Relaxed surfaces of InGa4Sb5 (Cmc21)

Miller indices refer to the conventional cell with roughly a = 21.9 Å, b = 7.6 Å, c = 7.2 Å. A slab's termination, or an adsorbate's site, needn't be the most stable one. Unless it was free, the lattice is the bulk crystal's, which may come from another functional.

A (510) slab (24 Ga, 6 In and 30 Sb atoms), relaxed in r2SCAN:
60
Lattice="7.2184 0 0 0 21.8925 0 0 0 23.4028" pbc="T T F"
Sb 0.866 2.348 6.839
Sb 0.629 19.527 6.817
Sb 0.862 6.657 7.08
Sb 0.869 10.984 7.095
Sb 0.868 15.264 7.096
In 3.21 19.653 7.74
Ga 3.246 2.3 7.79
Ga 3.304 6.64 7.89
Ga 3.299 15.256 7.949
Ga 3.295 10.948 7.968
In 0.168 0.016 8.312
Sb 4.67 4.443 8.342
Ga 0.185 4.423 8.376
Ga 0.19 8.816 8.495
Ga 0.203 13.125 8.549
Ga 0.181 17.461 8.45
Sb 4.514 0.12 8.555
Sb 4.662 8.785 8.615
Sb 4.664 13.109 8.617
Sb 4.665 17.403 8.617
Sb 0.852 4.274 10.956
In 3.675 4.381 11.041
Sb 1.01 8.882 11.027
Sb 0.993 17.528 11.006
Sb 1.006 21.853 11.04
Ga 3.678 8.861 11.134
Sb 1 13.18 11.1
Ga 3.689 13.174 11.144
Ga 3.682 17.484 11.129
Ga 3.676 21.86 11.107
Ga 0.069 2.109 12.268
Ga 0.067 11.002 12.296
Ga 0.072 15.378 12.274
Ga 0.08 19.689 12.259
Sb 4.61 19.682 12.303
Sb 4.619 2.088 12.376
In 0.066 6.59 12.361
Sb 4.461 6.696 12.447
Sb 4.615 11.01 12.362
Sb 4.602 15.335 12.397
Sb 1.053 2.185 14.788
Sb 0.905 10.851 14.848
Sb 1.056 15.46 14.785
Sb 1.055 19.754 14.785
Ga 3.799 2.154 14.908
Ga 3.812 19.738 14.854
Ga 3.794 6.548 15.026
Ga 3.79 15.402 14.952
Sb 1.061 6.528 15.061
In 3.777 10.954 15.091
Ga 6.904 0.022 15.435
Ga 6.913 4.331 15.513
Ga 6.908 17.607 15.454
Ga 6.855 8.67 15.612
In 6.819 13.21 15.663
Sb 4.472 4.313 16.323
Sb 4.477 17.598 16.306
Sb 4.479 21.879 16.308
Sb 4.476 8.622 16.564
Sb 4.239 13.335 16.586

A (100) slab (8 Ga, 2 In and 10 Sb atoms), relaxed in r2SCAN with the first 4 atoms held:
20
Lattice="7.2184 0 0 0 7.581 0 0 0 23.2505" pbc="T T F"
Sb 0.945 2.558 11.421
Sb 4.555 5.023 11.421
Ga 3.608 2.551 11.487
Ga 7.217 5.03 11.487
Sb 0.884 2.448 6.985
Sb 4.493 5.133 6.985
Ga 3.347 2.91 7.746
Ga 6.956 4.671 7.746
Ga 0.016 1.321 9.244
Ga 3.625 6.26 9.244
Sb 4.547 1.203 9.359
Sb 0.938 6.378 9.359
Sb 4.398 1.364 13.73
Sb 0.789 6.217 13.73
In 0.013 1.378 13.834
In 3.622 6.203 13.834
Ga 3.299 2.987 15.485
Ga 6.908 4.594 15.485
Sb 0.891 2.444 16.321
Sb 4.5 5.137 16.321

A (110) slab (16 Ga, 4 In and 20 Sb atoms), relaxed in r2SCAN with the first 16 atoms held:
40
Lattice="7.2184 0 0 0 11.5953 0 0 0 27.7391" pbc="T T F"
Sb 4.545 3.303 11.472
Ga 0.011 3.375 11.472
Ga 3.62 5.742 11.995
Sb 0.936 5.814 11.994
In 7.207 10.777 12.951
Sb 4.394 10.818 13.07
Ga 3.608 1.734 13.405
Sb 0.945 1.799 13.389
Sb 4.545 6.624 14.335
Ga 0.011 6.566 14.379
Sb 0.945 8.99 14.912
Ga 3.608 9.051 14.884
Ga 7.217 2.544 15.747
Sb 4.555 2.605 15.719
Sb 0.936 4.972 16.297
Ga 3.62 5.029 16.252
Sb 4.477 4.034 7.007
Sb 0.888 6.68 7.553
Ga 6.923 4.378 7.851
Sb 4.427 0.042 8.248
Ga 3.347 6.052 8.187
Ga 6.839 0.211 9.124
Sb 0.992 2.467 9.136
Ga 3.729 2.478 9.058
Ga 0.002 7.321 9.986
Sb 4.548 7.381 10.101
Sb 0.802 9.85 10.393
In 3.635 10.065 10.444
Sb 4.573 9.855 17.241
Ga 0.041 9.769 17.285
Sb 0.786 0.744 17.558
In 3.607 0.896 17.793
Sb 4.606 5.775 18.648
Ga 3.263 8.032 18.595
Ga 0.13 5.884 18.683
Sb 0.824 8.363 19.386
In 6.886 2.163 19.713
Ga 3.296 3.892 19.972
Sb 4.28 1.538 20.482
Sb 0.886 4.421 20.79

A (010) slab (24 Ga, 6 In and 30 Sb atoms), relaxed in r2SCAN:
60
Lattice="7.2184 0 0 0 21.9165 0 0 0 23.2462" pbc="T T F"
Sb 4.462 8.597 6.842
Sb 4.462 13.32 6.842
Sb 4.248 0 6.958
Sb 4.476 4.364 6.973
Sb 4.476 17.552 6.973
In 6.882 0 7.744
Ga 6.858 8.712 7.745
Ga 6.858 13.205 7.745
Ga 6.899 4.446 7.848
Ga 6.899 17.47 7.848
Sb 0.917 10.958 8.223
In 3.8 10.958 8.277
Ga 3.798 2.209 8.4
Ga 3.79 6.527 8.386
Ga 3.79 15.39 8.386
Ga 3.798 19.708 8.4
Sb 1.068 2.312 8.52
Sb 1.037 6.603 8.525
Sb 1.037 15.314 8.525
Sb 1.068 19.605 8.52
Sb 4.619 2.293 10.936
Sb 4.603 6.587 10.939
Sb 4.603 15.329 10.939
Sb 4.619 19.624 10.936
Ga 0.07 2.239 11.022
In 0.077 10.958 10.97
Sb 4.468 10.958 11.037
Ga 0.07 19.677 11.022
Ga 0.072 6.526 11.053
Ga 0.072 15.39 11.053
Sb 0.859 0 12.209
Ga 3.681 4.432 12.193
Ga 3.679 8.719 12.224
Ga 3.679 13.197 12.224
Ga 3.681 17.485 12.193
In 3.686 0 12.277
Sb 0.994 4.371 12.307
Sb 1.01 8.666 12.31
Sb 1.01 13.251 12.31
Sb 0.994 17.546 12.307
Sb 4.647 4.356 14.721
Sb 4.677 8.647 14.727
Sb 4.677 13.27 14.727
Sb 4.647 17.561 14.721
Ga 0.189 8.75 14.846
Ga 0.189 13.167 14.846
Ga 0.181 4.431 14.86
Ga 0.181 17.485 14.86
In 0.191 0 14.969
Sb 4.526 0 15.023
Ga 3.289 6.512 15.398
Ga 3.289 15.405 15.398
Ga 3.249 2.247 15.501
In 3.272 10.958 15.502
Ga 3.249 19.67 15.501
Sb 0.867 6.594 16.273
Sb 0.639 10.958 16.288
Sb 0.867 15.323 16.273
Sb 0.853 2.362 16.404
Sb 0.853 19.555 16.404

A (310) slab (16 Ga, 4 In and 20 Sb atoms), relaxed in r2SCAN:
40
Lattice="7.2184 0 0 0 15.7923 0 0 0 24.6666" pbc="T T F"
Sb 0.937 5.731 6.94
Sb 4.337 2.889 7.791
Ga 3.326 5.302 7.864
Sb 0.87 9.834 8.142
In 6.986 3.602 8.307
Sb 4.678 7.36 8.814
Ga 0.178 7.378 8.904
Ga 3.32 9.605 8.895
Sb 0.892 14.012 9.107
Ga 0.203 11.599 10.021
Ga 3.328 13.812 9.959
Sb 4.676 11.544 10.067
Ga 3.693 2.409 10.33
Sb 1.015 2.299 10.471
Sb 4.617 0.008 11.112
Ga 0.102 15.629 11.058
Sb 0.871 6.583 11.357
In 3.698 6.67 11.43
Ga 0.079 4.158 12.133
Sb 4.623 4.107 12.162
Sb 1.014 11.101 12.505
Ga 3.688 11.05 12.534
In 0.089 8.538 13.236
Sb 4.48 8.625 13.309
Sb 1.007 15.2 13.555
Ga 3.711 15.371 13.609
Sb 4.625 12.909 14.196
Ga 0.084 12.799 14.336
Ga 3.812 3.609 14.646
Sb 1.067 3.664 14.6
Ga 6.937 1.396 14.708
Sb 4.501 1.196 15.56
Ga 6.929 5.603 15.772
Ga 3.787 7.83 15.763
Sb 1.069 7.848 15.852
In 3.377 11.606 16.36
Sb 4.479 5.374 16.524
Ga 6.935 9.906 16.803
Sb 0.728 12.319 16.875
Sb 4.547 9.477 17.727

A (530) slab (40 Ga, 10 In and 50 Sb atoms), relaxed in r2SCAN:
100
Lattice="7.2184 0 0 0 37.9467 0 0 0 23.3577" pbc="T T F"
Sb 0.724 35.428 6.846
Sb 0.958 12.96 7.04
Sb 4.549 25.344 6.954
Sb 4.565 2.417 7.127
Sb 0.957 5.194 7.116
Sb 4.332 10.009 7.063
Sb 4.551 17.569 7.129
Sb 0.937 20.277 7.137
Sb 4.574 32.554 7.135
Sb 0.952 27.983 7.236
In 6.988 10.53 7.733
In 3.33 34.981 7.72
Ga 7.018 2.976 7.837
Ga 3.412 4.65 7.848
Ga 3.366 12.325 7.807
Ga 6.971 25.738 7.822
Ga 6.999 33.212 7.838
Ga 7.007 18.061 7.893
Ga 3.398 19.78 7.865
Ga 3.431 27.494 7.907
Ga 3.7 1.395 9.437
Ga 0.101 6.209 9.435
Sb 4.629 6.357 9.44
Ga 3.696 8.873 9.386
Ga 0.09 13.895 9.376
Sb 4.63 14.027 9.368
Ga 3.691 16.536 9.435
Ga 0.067 21.355 9.416
Sb 0.852 23.921 9.365
In 3.673 24.131 9.367
In 0.067 36.583 9.361
Sb 1.026 1.319 9.458
Sb 1.023 8.723 9.487
Sb 4.613 21.44 9.491
Ga 0.097 29.099 9.495
Sb 1.012 31.62 9.548
Ga 3.712 31.659 9.489
Sb 1.002 16.414 9.552
Sb 4.626 29.136 9.579
Sb 4.467 36.774 9.57
Ga 0.08 2.541 11.634
Sb 4.621 2.608 11.621
Ga 3.7 5.106 11.618
Ga 0.076 10.028 11.602
Sb 4.622 9.968 11.628
Sb 0.854 12.574 11.563
In 3.681 12.634 11.647
Sb 1.005 5.053 11.671
Ga 0.073 17.738 11.687
Sb 4.596 17.692 11.68
Ga 3.682 20.208 11.671
Sb 0.987 20.254 11.677
In 0.072 25.313 11.711
Sb 1.013 27.979 11.73
Ga 0.09 32.84 11.74
Sb 4.615 32.894 11.686
Sb 1.012 35.339 11.737
Ga 3.689 35.405 11.723
Sb 4.464 25.373 11.795
Ga 3.685 27.919 11.756
Sb 0.858 1.173 13.788
Sb 4.621 6.327 13.809
Sb 1.017 8.811 13.778
Sb 4.611 21.532 13.806
Ga 0.103 6.288 13.869
Ga 3.706 8.847 13.863
Sb 1.003 16.507 13.867
Ga 3.676 16.592 13.941
Ga 0.082 21.411 13.923
Sb 4.633 29.224 13.871
Sb 1.02 31.589 13.918
Ga 3.71 31.737 13.923
Ga 0.091 36.551 13.92
Sb 4.635 36.627 13.9
In 3.676 1.364 13.997
In 0.064 13.816 13.991
Sb 4.462 14.026 13.993
Sb 1.021 23.92 13.99
Ga 3.7 24.052 13.982
Ga 0.087 29.074 13.971
Ga 3.39 4.735 15.52
Ga 7.04 10.453 15.451
Ga 3.362 12.209 15.536
Ga 7.007 18.166 15.493
Ga 3.398 19.886 15.465
Ga 7.022 33.297 15.51
Ga 3.409 34.971 15.52
In 6.94 2.966 15.638
Ga 6.976 25.621 15.551
In 3.379 27.417 15.625
Sb 4.562 9.964 16.122
Sb 0.965 5.393 16.222
Sb 4.546 17.669 16.221
Sb 0.941 20.378 16.229
Sb 4.566 32.753 16.241
Sb 0.956 35.529 16.231
Sb 4.567 24.987 16.317
Sb 0.723 27.937 16.294
Sb 0.939 12.602 16.404
Sb 4.333 2.518 16.512
